Relaxed structures: I4/mmm Mn2Au(001) on R-3m NaTlO2(10-14)

2 cells of Mn2Au(001) on 1 of NaTlO2(10-14), with [010] along [1-210]; the film is strained by +1.5% and +0.7% in the plane and −1.2% along its normal. The learned potential PET-MAD placed the film on the substrate, for up to three pairs of terminations. DFT then relaxed up to 6 Å on each side of the interface, with the rest of the substrate held and the rest of the film rigid, and the same atoms of each slab alone.

The interface (6 Au, 12 Mn, 10 Na, 20 O and 10 Tl atoms), relaxed in r2SCAN+rVV10:
58
Lattice="3.3565 0 0 0 6.6583 0 0 0 48" pbc="T T F"
Na 1.681 4.779 6.849
O 0.007 6.567 6.819
Tl 1.682 1.352 6.931
O 3.35 2.926 6.936
O 1.678 1.545 9.239
Tl 3.356 3.103 9.261
O 1.677 4.68 9.313
Na 3.356 6.441 9.278
Na 1.678 1.472 11.627
O 0 3.227 11.562
Tl 1.678 4.801 11.627
O 0 6.375 11.692
O 1.678 4.919 13.926
Na 0 3.164 13.991
Tl 0 6.493 13.991
O 1.678 1.409 14.055
O 0 6.612 16.289
Tl 1.678 1.527 16.354
O 0 3.101 16.419
Na 1.678 4.856 16.354
O 1.678 1.645 18.653
Tl 0 3.219 18.718
Na 0 6.548 18.718
O 1.678 4.793 18.783
O 0 3.337 21.017
Na 1.678 1.582 21.081
Tl 1.678 4.911 21.081
O 0 6.485 21.146
Na 0 3.274 23.445
O 1.678 5.029 23.38
Tl 0 6.603 23.445
O 1.678 1.519 23.51
O 0.001 0.075 25.712
Tl 1.68 1.643 25.817
Na 1.681 4.931 25.851
O 0.003 3.17 26.215
Na 0.004 6.534 27.924
O 1.682 1.391 28.238
O 1.682 5.06 28.271
Tl 0.004 3.27 28.48
Mn 1.683 1.405 30.087
Mn 1.683 5.091 30.108
Mn 0.005 3.252 31.396
Mn 0.005 6.575 31.466
Au 1.683 1.602 32.834
Au 1.684 4.897 32.842
Mn 0.005 3.248 34.238
Mn 0.005 6.58 34.241
Mn 1.684 1.584 35.607
Mn 1.684 4.913 35.607
Au 0.005 3.249 37.016
Au 0.005 6.578 37.016
Mn 1.684 1.584 38.425
Mn 1.684 4.913 38.425
Mn 0.005 3.249 39.782
Mn 0.005 6.578 39.782
Au 1.684 1.584 41.191
Au 1.684 4.913 41.191

The slab of R-3m NaTlO2(10-14) alone (10 Na, 20 O and 10 Tl atoms), relaxed in r2SCAN+rVV10:
40
Lattice="3.3565 0 0 0 6.6583 0 0 0 34.56" pbc="T T F"
Na 1.681 4.779 6.595
O 0.007 6.567 6.565
Tl 1.682 1.352 6.677
O 3.35 2.926 6.682
O 1.678 1.545 8.985
Tl 3.356 3.103 9.007
Na 3.356 6.441 9.024
O 1.677 4.68 9.059
O 0 3.227 11.308
Na 1.678 1.472 11.373
Tl 1.678 4.801 11.373
O 0 6.375 11.438
Na 0 3.164 13.736
O 1.678 4.919 13.672
Tl 0 6.493 13.736
O 1.678 1.409 13.801
O 0 6.612 16.035
Tl 1.678 1.527 16.1
Na 1.678 4.856 16.1
O 0 3.101 16.165
O 1.678 1.645 18.399
Tl 0 3.219 18.464
O 1.678 4.793 18.529
Na 0 6.548 18.464
Na 1.678 1.582 20.827
O 0 3.337 20.762
Tl 1.678 4.911 20.827
O 0 6.485 20.892
O 1.678 5.029 23.126
Na 0 3.274 23.191
Tl 0 6.603 23.191
O 1.678 1.519 23.256
O 0 0.072 25.507
Na 1.678 4.962 25.539
Tl 1.679 1.643 25.557
O 0.001 3.196 25.591
O 1.68 1.817 27.882
Tl 0 3.39 27.885
O 1.678 4.831 27.992
Na 0 6.622 27.968

The strained slab of I4/mmm Mn2Au(001) alone (6 Au and 12 Mn atoms), relaxed in r2SCAN+rVV10:
18
Lattice="3.3565 0 0 0 6.6583 0 0 0 25.6" pbc="T T F"
Mn 1.684 1.582 7.226
Mn 1.684 4.912 7.226
Mn 0.006 3.247 8.556
Mn 0.006 6.576 8.556
Au 1.684 1.582 10.008
Au 1.684 4.911 10.008
Mn 0.006 3.247 11.403
Mn 0.006 6.576 11.403
Mn 1.684 1.582 12.775
Mn 1.684 4.911 12.775
Au 0.006 3.247 14.183
Au 0.006 6.576 14.183
Mn 1.684 1.582 15.592
Mn 1.684 4.912 15.592
Mn 0.006 3.247 16.95
Mn 0.006 6.576 16.95
Au 1.684 1.582 18.358
Au 1.684 4.911 18.358
